Relaxed crystal structures

Sc4Hf3N8 (R-3m), relaxed in r2SCAN:
{"group": "R-3m", "cell": {"a": 6.353, "c": 15.545}, "sites": [["Sc", "3a", 0, 0, 0], ["Sc", "9e", 0.5, 0, 0], ["Hf", "9d", 0.5, 0, 0.5], ["N", "6c", 0, 0, 0.2485], ["N", "18h", 0.1585, 0.8415, 0.083]]}

Y2Sc4WN8 (C2/m), relaxed in r2SCAN:
{"group": "I2/m", "cell": {"a": 6.481, "b": 6.482, "c": 9.136, "beta": 88.32}, "sites": [["W", "2a", 0, 0, 0], ["Sc", "2b", 0, 0.5, 0], ["Sc", "2d", 0.5, 0, 0], ["Y", "4e", 0.25, 0.25, 0.25], ["Sc", "4f", 0.25, 0.25, 0.75], ["N", "4i", 0.9897, 0, 0.2231], ["N", "4i", 0.5106, 0, 0.2504], ["N", "8j", 0.2246, 0.2244, 0.9949]]}

Y2Sc4WN8 (Cm), relaxed in r2SCAN:
{"group": "Im", "cell": {"a": 6.493, "b": 6.499, "c": 9.141, "beta": 88.3}, "sites": [["W", "2a", 0.018, 0, 0.007], ["Sc", "2a", 0.4854, 0, 0.5107], ["Sc", "2a", 0.517, 0, 0.0127], ["Y", "4b", 0.249, 0.2508, 0.2601], ["Sc", "4b", 0.25, 0.2518, 0.7573], ["N", "2a", 0.9876, 0, 0.2306], ["N", "2a", 0.0078, 0, 0.7865], ["N", "2a", 0.5091, 0, 0.2587], ["N", "2a", 0.488, 0, 0.7573], ["N", "4b", 0.2155, 0.2251, 1.0039], ["N", "4b", 0.7648, 0.2283, 0.0147]]}

Lu2Sc4WN8 (Cm), relaxed in r2SCAN:
{"group": "Im", "cell": {"a": 6.417, "b": 6.425, "c": 9.052, "beta": 89.08}, "sites": [["W", "2a", 0.017, 0, 0], ["Sc", "2a", 0.491, 0, 0.5029], ["Sc", "2a", 0.5118, 0, 0.0035], ["Lu", "4b", 0.2501, 0.2503, 0.254], ["Sc", "4b", 0.2515, 0.252, 0.7493], ["N", "2a", 0.9923, 0, 0.2271], ["N", "2a", 0.0043, 0, 0.7774], ["N", "2a", 0.5062, 0, 0.2519], ["N", "2a", 0.4943, 0, 0.7515], ["N", "4b", 0.2215, 0.2256, 0.9993], ["N", "4b", 0.7677, 0.2293, 0.0056]]}

Lu2Sc4ReN8 (C2/m), relaxed in r2SCAN:
{"group": "I2/m", "cell": {"a": 6.392, "b": 6.394, "c": 9.01, "beta": 89.15}, "sites": [["Re", "2a", 0, 0, 0], ["Sc", "2b", 0, 0.5, 0], ["Sc", "2d", 0.5, 0, 0], ["Lu", "4e", 0.25, 0.25, 0.25], ["Sc", "4f", 0.25, 0.25, 0.75], ["N", "4i", 0.9938, 0, 0.226], ["N", "4i", 0.5063, 0, 0.2501], ["N", "8j", 0.2262, 0.2262, 0.9969]]}

Sc4Zr2SiN8 (C2/m), relaxed in r2SCAN:
{"group": "I2/m", "cell": {"a": 6.302, "b": 6.316, "c": 8.861, "beta": 90.27}, "sites": [["Si", "2a", 0, 0, 0], ["Sc", "2b", 0, 0.5, 0], ["Sc", "2d", 0.5, 0, 0], ["Zr", "4e", 0.25, 0.25, 0.25], ["Sc", "4f", 0.25, 0.25, 0.75], ["N", "4i", 0.0034, 0, 0.2296], ["N", "4i", 0.4987, 0, 0.2501], ["N", "8j", 0.2201, 0.2199, 0.0014]]}

Lu2Sc4MoN8 (Cm), relaxed in r2SCAN:
{"group": "Im", "cell": {"a": 6.421, "b": 6.44, "c": 9.043, "beta": 89.09}, "sites": [["Mo", "2a", 0.017, 0, 0], ["Sc", "2a", 0.4722, 0, 0.5052], ["Sc", "2a", 0.5047, 0, 0.0059], ["Lu", "4b", 0.2369, 0.2503, 0.2574], ["Sc", "4b", 0.2394, 0.2533, 0.7488], ["N", "2a", 0.9784, 0, 0.2283], ["N", "2a", -0.0103, 0, 0.7802], ["N", "2a", 0.4936, 0, 0.2535], ["N", "2a", 0.4818, 0, 0.7528], ["N", "4b", 0.2078, 0.226, 1.0012], ["N", "4b", 0.7493, 0.2349, 0.0077]]}

Lu2Sc4WN8 (P-4m2), relaxed in r2SCAN:
{"group": "P-4m2", "cell": {"a": 3.215, "c": 18.307}, "sites": [["W", "1a", 0, 0, 0], ["N", "2g", 0, 0.5, 0.9461], ["Lu", "2g", 0, 0.5, 0.8123], ["N", "2g", 0, 0.5, 0.1964], ["Sc", "2g", 0, 0.5, 0.3163], ["N", "2g", 0, 0.5, 0.683], ["Sc", "2g", 0, 0.5, 0.5614], ["N", "2g", 0, 0.5, 0.4392]]}

Lu2Sc4WN8 (Imm2), relaxed in r2SCAN:
{"group": "Imm2", "cell": {"a": 6.408, "b": 9.091, "c": 6.407}, "sites": [["W", "2a", 0, 0, 0.018], ["Lu", "2a", 0, 0, 0.5115], ["Lu", "2b", 0, 0.5, 0.5095], ["Sc", "8e", 0.2504, 0.2535, 0.2594], ["N", "4d", 0, 0.2261, 1.0062], ["N", "4d", 0, 0.25, 0.5093], ["N", "4c", 0.2237, 0, 0.2328], ["N", "4c", 0.228, 0, 0.7811]]}
